Relaxed surfaces of Ca2CN2I2 (C2/m)

Miller indices refer to the conventional cell with roughly a = 9.3 Å, b = 4.1 Å, c = 10.1 Å, beta = 95.3°. A slab's termination, or an adsorbate's site, needn't be the most stable one. Unless it was free, the lattice is the bulk crystal's, which may come from another functional.

A (001) slab (2 C, 4 Ca, 4 I and 4 N atoms), relaxed in r2SCAN+rVV10:
14
Lattice="4.0796 0 0 -2.0398 4.6375 0 0 0 30.3267" pbc="T T F"
I 0 3.777 7.43
Ca 2.04 1.925 8.967
N 0 1.179 10.125
C 0 0.006 10.486
N 2.04 3.471 10.847
Ca 0 2.724 12.005
I 2.04 0.866 13.527
I 0 2.815 16.8
Ca 2.04 0.957 18.322
N 0 0.211 19.48
C 2.04 3.675 19.841
N 2.04 2.502 20.202
Ca 0 1.756 21.36
I 0 4.541 22.897

A (001) slab (3 C, 6 Ca, 6 I and 6 N atoms), relaxed in r2SCAN+rVV10 with the first 7 atoms held:
21
Lattice="4.0796 0 0 -2.0398 4.6375 0 0 0 39.5775" pbc="T T F"
I 0 2.824 16.761
Ca 2.04 0.966 18.274
N 0 0.222 19.425
C 2.04 3.681 19.789
N 2.04 2.502 20.153
Ca 0 1.759 21.303
I 0 4.538 22.817
I 0 3.777 7.43
Ca 2.04 1.925 8.967
N 0 1.179 10.125
C 0 0.006 10.486
N 2.04 3.471 10.847
Ca 0 2.724 12.005
I 2.04 0.866 13.527
I 0 1.858 26.051
Ca 2.04 0.001 27.573
N 2.04 3.892 28.731
C 2.04 2.719 29.092
N 2.04 1.546 29.452
Ca 0 0.799 30.611
I 0 3.585 32.148

A (001) slab (3 C, 6 Ca, 6 I and 6 N atoms), relaxed in r2SCAN+rVV10 with the first 7 atoms held:
21
Lattice="4.0972 0 0 -2.0486 4.6272 0 0 0 39.8409" pbc="T T F"
I 0 2.802 16.88
Ca 2.049 0.951 18.405
N 0 0.211 19.558
C 2.049 3.666 19.92
N 2.049 2.494 20.283
Ca 0 1.754 21.436
I 0 4.531 22.961
I 0 3.762 7.499
Ca 2.049 1.914 9.038
N 0 1.173 10.194
C 0 0 10.556
N 2.049 3.455 10.919
Ca 0 2.715 12.074
I 2.049 0.864 13.598
I 0 1.842 26.243
Ca 0 4.618 27.767
N 2.049 3.878 28.921
C 2.049 2.705 29.285
N 2.049 1.533 29.647
Ca 0 0.791 30.803
I 0 3.571 32.342
